Relaxed structures: P2/c ZnWO4(110) on F-43m InP(110)

2 cells of ZnWO4(110) on 3 of InP(110), with [1-10] along [1-1-2]; the film is strained by +3.9% and −2.0% in the plane and −0.4% along its normal. The learned potential PET-MAD placed the film on the substrate, for up to three pairs of terminations. DFT then relaxed up to 6 Å on each side of the interface, with the rest of the substrate held and the rest of the film rigid, and the same atoms of each slab alone.

The interface (33 In, 80 O, 33 P, 20 W and 20 Zn atoms), relaxed in r2SCAN+rVV10:
186
Lattice="4.162 5.886 0 -8.3241 5.886 0 0 0 56" pbc="T T F"
P -2.083 4.235 7.498
P 2.079 4.235 7.498
P -2.083 10.121 7.498
In -4.165 5.468 8.159
In -0.003 5.468 8.159
In -4.165 11.354 8.159
In -2.078 2.93 9.718
In -6.24 8.816 9.718
In -2.078 8.816 9.718
P 0.002 1.466 9.818
P -4.16 7.352 9.818
P 0.002 7.352 9.818
P -2.08 4.383 11.852
P 2.082 4.383 11.852
In -4.16 5.865 11.912
In 0.002 5.865 11.912
P -2.08 10.269 11.852
In -4.16 11.752 11.912
P 0 1.472 13.958
In -2.081 2.943 13.958
In 2.081 2.943 13.958
P -4.162 7.357 13.958
P 0 7.357 13.958
In -2.081 8.829 13.958
In 0 0 16.039
P -6.243 4.414 16.039
P -2.081 4.415 16.039
P 2.081 4.415 16.039
In -4.162 5.886 16.039
In 0 5.886 16.039
P 0 1.472 18.12
In -2.081 2.943 18.12
In 2.081 2.943 18.12
P -4.162 7.357 18.12
P 0 7.357 18.12
In -2.081 8.829 18.12
In 0 0 20.201
P -6.243 4.414 20.201
P -2.081 4.415 20.201
P 2.081 4.415 20.201
In -4.162 5.886 20.201
In 0 5.886 20.201
P 0 1.472 22.282
In -2.081 2.943 22.282
In 2.081 2.943 22.282
P -4.162 7.357 22.282
P 0 7.357 22.282
In -2.081 8.829 22.282
P 2.053 4.431 24.348
In -4.135 5.874 24.315
In -4.147 11.738 24.349
P -6.218 4.41 24.388
P -2.089 4.363 24.391
In -0.051 5.899 24.38
P -4.111 7.442 26.324
In -6.291 8.75 26.355
P -0.003 1.369 26.464
In -2.056 2.844 26.462
P -0.08 7.381 26.485
In -2.085 8.948 26.576
In -3.896 5.631 28.031
P 2.098 4.562 28.269
In -0.261 5.66 28.343
P -6.178 4.695 28.579
P -2.116 3.991 28.695
In 0.015 0.314 28.829
O -2.651 6.866 29.462
O 1.655 3.711 29.625
O 0.419 5.82 30.577
Zn -5.602 4.153 30.721
O -3.838 8.829 30.73
Zn -0.901 1.301 31.07
W -3.14 7.137 31.136
W 1.119 4.171 31.35
O -4.656 6.185 31.257
O -1.167 8.168 31.332
O -0.442 3.298 31.434
O 2.976 5.102 31.515
O -2.675 1.954 32.012
O -1.91 5.914 32.042
O -6.854 4.895 32.156
O -6.1 8.752 32.227
W -0.075 6.97 32.263
W -4.208 9.819 32.441
Zn -2.105 3.958 32.479
Zn -6.24 6.806 32.506
O 0.731 5.244 32.946
O -3.419 8.114 32.992
O 0.061 1.248 33.078
O -4.03 4.219 33.088
O -0.522 7.394 33.941
O -4.725 10.306 34.094
O -1.209 3.441 34.2
O -5.363 6.382 34.213
W -0.449 1.756 34.712
W -4.598 4.695 34.696
Zn -2.52 7.669 34.718
Zn 1.622 4.744 34.751
O 2.157 6.777 34.925
O -1.984 9.701 34.904
O 1.397 2.741 34.986
O -2.738 5.685 34.982
O -3.498 3.503 35.747
O -7.66 6.446 35.747
O -0.106 5.379 35.792
O -4.268 8.322 35.792
W -1.644 4.479 36.013
W -5.806 7.423 36.013
Zn 0.443 7.4 35.995
Zn -3.719 10.343 35.995
O -0.884 2.801 36.527
O -5.046 5.744 36.527
O 2.583 4.761 36.665
O -1.579 7.704 36.665
O -2.166 4.983 37.643
O -6.328 7.926 37.643
O 1.304 6.943 37.785
O -2.858 9.886 37.785
Zn -0.024 2.341 38.315
Zn -4.186 5.285 38.315
W 2.066 5.263 38.298
W -2.096 8.206 38.298
O 0.526 4.365 38.519
O -3.636 7.308 38.519
O -0.244 0.353 38.564
O -4.406 3.296 38.564
O -0.988 7.011 39.336
O -5.15 9.954 39.336
O -1.758 3.001 39.381
O -5.92 5.944 39.381
Zn -1.209 5.022 39.584
Zn -5.371 7.965 39.584
W 0.866 7.987 39.602
W -3.296 10.93 39.602
O 1.626 6.309 40.116
O -2.536 9.252 40.116
O 0.931 2.383 40.255
O -3.231 5.326 40.255
O 0.344 8.491 41.233
O -3.818 11.434 41.233
O -0.348 4.565 41.374
O -4.51 7.508 41.374
W 0.414 2.884 41.887
W -3.748 5.827 41.887
Zn 2.486 5.849 41.904
Zn -1.676 8.792 41.904
O -1.125 1.987 42.108
O -5.287 4.93 42.108
O 2.266 3.861 42.153
O -1.896 6.804 42.153
O -2.639 4.625 42.902
O -6.801 7.568 42.902
O 0.765 6.467 42.971
O -3.397 9.41 42.971
Zn -2.852 2.63 43.202
Zn -7.014 5.573 43.202
W -0.789 5.604 43.16
W -4.951 8.547 43.16
O -0.023 3.93 43.695
O -4.185 6.873 43.695
O 3.54 5.857 43.91
O -0.622 8.8 43.91
O -1.349 6.114 44.788
O -5.511 9.057 44.788
O -1.904 2.13 44.889
O -6.066 5.073 44.889
Zn 0.744 3.474 45.471
Zn -3.418 6.417 45.471
W 3.052 6.472 45.531
W -1.11 9.415 45.531
O 1.573 5.394 45.844
O -2.589 8.337 45.844
O 0.655 1.526 45.862
O -3.507 4.469 45.862
Zn -0.151 6.184 46.398
Zn -4.313 9.127 46.398
O -0.786 4.251 46.621
O -4.948 7.194 46.621
O 0.018 8.109 46.593
O -4.144 11.052 46.593
W -2.342 3.25 47.002
W -6.504 6.193 47.002
O -1.616 1.605 47.296
O -5.778 4.548 47.296
O -2.723 3.826 48.544
O -6.885 6.769 48.544

The strained slab of P2/c ZnWO4(110) alone (80 O, 20 W and 20 Zn atoms), relaxed in r2SCAN+rVV10:
120
Lattice="4.162 5.886 0 -8.3241 5.886 0 0 0 33.6" pbc="T T F"
O 1.521 3.551 7.21
O -2.641 6.494 7.21
O 0.392 5.768 8.447
O -3.77 8.711 8.448
W 1.122 4.125 8.748
W -3.04 7.068 8.748
O -0.43 3.12 9.119
O -4.591 6.063 9.12
O 2.922 5.143 9.161
O -1.24 8.086 9.161
Zn -1.074 1.188 9.337
Zn -5.236 4.131 9.337
O -1.876 5.839 9.892
O 1.364 7.855 9.907
O -6.038 8.782 9.892
O -2.798 10.798 9.907
W -0.115 6.775 10.217
W -4.277 9.718 10.217
Zn -1.976 3.889 10.277
Zn -6.138 6.832 10.277
O 0.684 5.233 10.856
O -3.478 8.176 10.856
O 0.123 1.249 10.961
O -4.039 4.192 10.961
O -0.599 7.396 11.837
O -4.762 10.339 11.837
O -1.2 3.435 12.055
O -5.362 6.378 12.055
Zn 1.629 4.728 12.544
Zn -2.532 7.671 12.544
W -0.437 1.76 12.588
W -4.599 4.703 12.588
O 1.416 2.739 12.844
O -2.746 5.682 12.844
O 2.169 6.784 12.775
O -1.993 9.727 12.775
O -3.493 3.502 13.599
O -0.101 5.378 13.644
O -7.655 6.445 13.599
O -4.263 8.321 13.644
Zn 0.449 7.399 13.847
Zn -3.713 10.342 13.847
W -1.639 4.479 13.865
W -5.801 7.422 13.865
O -0.879 2.8 14.379
O -5.041 5.743 14.379
O 2.589 4.761 14.517
O -1.573 7.704 14.517
O -2.16 4.982 15.495
O -6.322 7.925 15.495
O 1.309 6.942 15.637
O -2.853 9.885 15.637
Zn -0.018 2.341 16.167
Zn -4.18 5.284 16.167
W 2.071 5.262 16.15
W -2.091 8.205 16.15
O -0.239 0.352 16.416
O -4.401 3.296 16.416
O 0.532 4.365 16.371
O -3.63 7.308 16.371
O -1.752 3 17.233
O -5.915 5.943 17.233
O -0.983 7.01 17.188
O -5.145 9.953 17.188
Zn -1.203 5.021 17.436
Zn -5.365 7.964 17.436
W 0.871 7.987 17.454
W -3.29 10.93 17.454
O 1.631 6.308 17.968
O -2.531 9.251 17.968
O 0.937 2.383 18.107
O -3.225 5.326 18.107
O 0.35 8.49 19.084
O -3.812 11.433 19.084
O -0.343 4.564 19.226
O -4.505 7.507 19.226
W 0.419 2.884 19.739
W -3.743 5.827 19.739
Zn 2.492 5.849 19.756
Zn -1.67 8.792 19.756
O -1.12 1.987 19.96
O 2.272 3.861 20.005
O -5.282 4.93 19.96
O -1.89 6.803 20.005
O -2.633 4.624 20.754
O 0.771 6.467 20.823
O -6.795 7.567 20.754
O -3.391 9.41 20.823
W -0.784 5.604 21.012
W -4.946 8.547 21.012
Zn -2.846 2.629 21.054
Zn -7.008 5.572 21.054
O -0.017 3.93 21.547
O -4.179 6.873 21.547
O 3.545 5.857 21.762
O -0.617 8.8 21.762
O -1.344 6.113 22.64
O -5.506 9.056 22.64
O -1.898 2.129 22.741
O -6.06 5.072 22.741
Zn 0.749 3.474 23.323
Zn -3.413 6.417 23.323
W 3.058 6.471 23.383
W -1.104 9.414 23.383
O 0.661 1.526 23.714
O -3.502 4.468 23.714
O 1.579 5.394 23.696
O -2.583 8.336 23.696
Zn -0.145 6.183 24.249
Zn -4.307 9.126 24.249
O 0.023 8.109 24.445
O -4.139 11.052 24.445
O -0.781 4.25 24.473
O -4.943 7.193 24.473
W -2.337 3.249 24.854
W -6.499 6.192 24.854
O -1.611 1.605 25.148
O -5.773 4.548 25.148
O -2.717 3.825 26.396
O -6.879 6.768 26.396

The interface (33 In, 80 O, 33 P, 20 W and 20 Zn atoms), relaxed in r2SCAN+rVV10:
186
Lattice="4.162 5.886 0 -8.3241 5.886 0 0 0 56" pbc="T T F"
P -2.083 4.235 7.565
P 2.079 4.235 7.565
P -2.083 10.121 7.565
In -4.165 5.468 8.226
In -0.003 5.468 8.226
In -4.165 11.354 8.226
In -2.078 2.93 9.785
In -6.24 8.816 9.785
In -2.078 8.816 9.785
P 0.002 1.466 9.885
P -4.16 7.352 9.885
P 0.002 7.352 9.885
P -2.08 4.383 11.919
P 2.082 4.383 11.919
P -2.08 10.269 11.919
In -4.16 5.865 11.979
In 0.002 5.865 11.979
In -4.16 11.752 11.979
P 0 1.472 14.025
In -2.081 2.943 14.025
In 2.081 2.943 14.025
P -4.162 7.357 14.025
P 0 7.357 14.025
In -2.081 8.829 14.025
In 0 0 16.106
P -6.243 4.414 16.106
P -2.081 4.415 16.106
P 2.081 4.415 16.106
In -4.162 5.886 16.106
In 0 5.886 16.106
P 0 1.472 18.187
In -2.081 2.943 18.187
In 2.081 2.943 18.187
P -4.162 7.357 18.187
P 0 7.357 18.187
In -2.081 8.829 18.187
In 0 0 20.268
P -6.243 4.414 20.268
P -2.081 4.415 20.268
P 2.081 4.415 20.268
In -4.162 5.886 20.268
In 0 5.886 20.268
P 0 1.472 22.349
In -2.081 2.943 22.349
In 2.081 2.943 22.349
P -4.162 7.357 22.349
P 0 7.357 22.349
In -2.081 8.829 22.349
P -2.065 4.404 24.434
P 2.067 4.417 24.418
In -4.161 5.848 24.392
In -0.008 5.909 24.436
In -4.149 11.739 24.393
P -2.079 10.249 24.502
P -4.184 7.348 26.441
P 0.025 1.466 26.463
In -2.029 2.94 26.533
In 2.092 2.971 26.525
P 0.023 7.425 26.511
In -2.117 8.783 26.651
In -4.265 11.445 28.212
In -4.135 5.644 28.282
In 0.109 5.654 28.29
P -2.012 4.371 28.586
P 2.076 4.17 28.734
P -2.111 10.281 28.778
O -4.357 6.475 30.196
O -0.028 5.764 30.519
O -1.333 2.434 30.776
O -4.307 9.189 30.934
Zn -2.556 10.002 31.106
W -0.973 4.159 31.169
Zn 1.399 6.971 31.277
W -4.824 7.591 31.472
O -6.587 7.51 31.69
O -2.486 4.727 31.802
O 2.618 5.541 31.798
O -1.574 8.45 31.827
O 0.103 3.978 32.604
O -3.934 7.022 32.925
O 0.868 7.931 32.925
O -3.235 10.869 32.88
Zn 1.052 2.319 33.435
W 3.249 5.172 33.39
W -0.974 8.111 33.456
Zn -3.066 5.25 33.599
O -5.444 9.288 33.576
O -0.653 1.351 33.719
O -4.827 4.32 33.712
O -1.252 6.354 33.683
O 1.713 5.792 34.438
O -1.815 3.734 34.523
O -6.033 6.708 34.548
O -2.445 8.755 34.503
Zn -0.085 4.945 34.691
W -2.156 1.987 34.75
W -6.315 4.963 34.755
Zn -4.272 7.929 34.76
O -3.998 10.973 35.241
O 0.179 8.059 35.268
O 0.86 3.169 35.406
O -3.332 6.108 35.429
O -1.489 1.681 36.376
O -5.651 4.624 36.376
O -0.798 5.606 36.518
O -4.96 8.549 36.518
W 1.526 2.821 37.031
W -2.636 5.764 37.031
Zn 3.63 5.763 37.048
Zn -0.532 8.707 37.048
O -2.969 4.014 37.252
O 1.829 4.893 37.297
O -7.131 6.957 37.252
O -2.333 7.836 37.297
O 0.03 3.468 38.069
O -4.132 6.411 38.069
O 0.668 7.291 38.114
O -3.494 10.234 38.114
Zn -1.772 2.597 38.317
Zn -5.934 5.54 38.317
W 0.333 5.542 38.334
W -3.829 8.485 38.334
O -1.503 5.698 38.849
O -5.665 8.641 38.849
O -0.811 0.792 38.987
O -4.973 3.735 38.987
O 0.981 5.217 39.965
O -3.181 8.16 39.965
O -2.489 3.256 40.107
O -6.651 6.199 40.107
W -0.166 0.471 40.62
W -4.328 3.414 40.62
Zn 1.939 3.414 40.637
Zn -2.223 6.356 40.637
O -0.498 7.55 40.841
O -4.661 10.493 40.841
O 0.138 2.543 40.886
O -4.024 5.486 40.886
O -1.023 4.941 41.703
O 2.501 7.004 41.658
O -5.186 7.884 41.703
O -1.661 9.947 41.658
W -1.359 3.192 41.924
W -5.521 6.135 41.924
Zn 0.699 6.133 41.906
Zn -3.463 9.076 41.906
O -3.195 3.348 42.438
O -7.357 6.291 42.438
O 1.66 4.328 42.576
O -2.502 7.271 42.576
O -0.676 2.84 43.532
O -4.838 5.783 43.532
O -0.01 6.786 43.706
O -4.172 9.729 43.706
Zn 0.27 1.041 44.244
Zn -3.892 3.984 44.244
W 2.329 4.017 44.197
W -1.833 6.96 44.197
O -2.127 5.21 44.425
O -6.289 8.153 44.425
O 2.631 6.073 44.516
O -1.531 9.016 44.516
O 0.816 4.653 45.232
O -3.346 7.596 45.232
O -2.73 2.556 45.262
O -6.892 5.499 45.262
Zn -0.933 3.699 45.41
Zn -5.095 6.642 45.41
W 1.102 6.707 45.55
W -3.06 9.65 45.55
O 0.071 2.024 46.107
O -4.091 4.967 46.107
O -0.73 6.92 46.093
O -4.893 9.863 46.093
O -1.621 4.016 47.218
O 1.693 6.377 47.179
O -5.783 6.959 47.218
O -2.469 9.32 47.179
W 0.972 1.748 47.631
W -3.19 4.691 47.631
Zn 2.712 4.827 47.764
Zn -1.45 7.77 47.764
O 0.016 0.459 48.438
O 1.437 3.35 48.351
O -4.146 3.401 48.438
O -2.725 6.293 48.351

The strained slab of P2/c ZnWO4(110) alone (80 O, 20 W and 20 Zn atoms), relaxed in r2SCAN+rVV10:
120
Lattice="4.162 5.886 0 -8.3241 5.886 0 0 0 32" pbc="T T F"
O 0.146 5.547 7.015
O -4.016 8.49 7.015
O -1.272 2.662 7.117
O -5.435 5.605 7.116
Zn 1.608 7.082 7.717
Zn -2.554 10.025 7.717
W -0.807 4.266 7.838
W -4.969 7.209 7.838
O -2.376 4.943 8.26
O 2.62 5.527 8.31
O -6.538 7.886 8.26
O -1.542 8.47 8.31
O 0.093 3.997 9.362
O -4.068 6.94 9.362
O 0.89 7.939 9.395
O -3.272 10.882 9.395
W 3.216 5.196 9.938
W -0.946 8.139 9.938
Zn 1.093 2.315 10.071
Zn -3.069 5.258 10.071
O -0.662 1.374 10.24
O -4.825 4.317 10.24
O -1.27 6.401 10.213
O -5.432 9.344 10.213
O 1.693 5.829 10.975
O -2.469 8.772 10.975
O -1.878 3.758 11.062
O -6.041 6.701 11.062
Zn -0.111 4.978 11.24
Zn -4.273 7.921 11.239
W -2.166 2.005 11.281
W -6.328 4.948 11.281
O 0.167 8.062 11.775
O -3.995 11.005 11.775
O 0.83 3.18 11.95
O -3.332 6.123 11.95
O -1.495 1.69 12.902
O -5.657 4.633 12.902
O -0.804 5.615 13.044
O -4.966 8.558 13.044
W 1.52 2.83 13.557
W -2.642 5.773 13.557
Zn 3.624 5.773 13.574
Zn -0.538 8.716 13.574
O -2.975 4.023 13.778
O 1.823 4.902 13.823
O -7.137 6.966 13.778
O -2.339 7.845 13.823
O 0.024 3.477 14.595
O -4.138 6.42 14.595
O 0.662 7.3 14.64
O -3.5 10.243 14.64
Zn -1.778 2.606 14.843
Zn -5.94 5.549 14.843
W 0.327 5.551 14.861
W -3.835 8.494 14.861
O -1.509 5.707 15.375
O -5.671 8.65 15.375
O -0.817 0.801 15.513
O -4.979 3.744 15.513
O 0.975 5.226 16.491
O -3.187 8.169 16.491
O -2.495 3.265 16.633
O -6.657 6.208 16.633
W -0.172 0.48 17.146
W -4.334 3.423 17.146
Zn 1.933 3.423 17.163
Zn -2.229 6.366 17.163
O 0.132 2.552 17.412
O -4.03 5.495 17.412
O -0.504 7.559 17.367
O -4.667 10.502 17.367
O -1.029 4.95 18.229
O 2.495 7.013 18.184
O -5.192 7.893 18.229
O -1.667 9.956 18.184
W -1.365 3.201 18.45
W -5.527 6.144 18.45
Zn 0.693 6.142 18.432
Zn -3.469 9.085 18.432
O -3.201 3.357 18.964
O -7.363 6.3 18.964
O 1.654 4.337 19.102
O -2.508 7.28 19.102
O -0.682 2.849 20.058
O -4.844 5.792 20.058
O -0.016 6.795 20.232
O -4.178 9.738 20.232
W 2.323 4.026 20.723
W -1.839 6.969 20.723
Zn 0.264 1.05 20.77
Zn -3.897 3.993 20.77
O -2.133 5.219 20.951
O 2.625 6.082 21.042
O -6.295 8.162 20.951
O -1.537 9.025 21.042
O -2.736 2.565 21.788
O 0.81 4.662 21.758
O -6.898 5.508 21.788
O -3.352 7.605 21.758
Zn -0.939 3.708 21.936
Zn -5.101 6.651 21.936
W 1.096 6.716 22.076
W -3.066 9.659 22.076
O 0.065 2.033 22.633
O -4.097 4.976 22.633
O -0.736 6.929 22.619
O -4.899 9.872 22.619
O -1.627 4.025 23.744
O 1.687 6.386 23.705
O -5.789 6.968 23.744
O -2.475 9.329 23.705
W 0.966 1.757 24.157
W -3.196 4.7 24.157
Zn 2.706 4.837 24.29
Zn -1.456 7.779 24.29
O 1.431 3.359 24.877
O -2.731 6.302 24.877
O 0.01 0.468 24.964
O -4.152 3.411 24.964
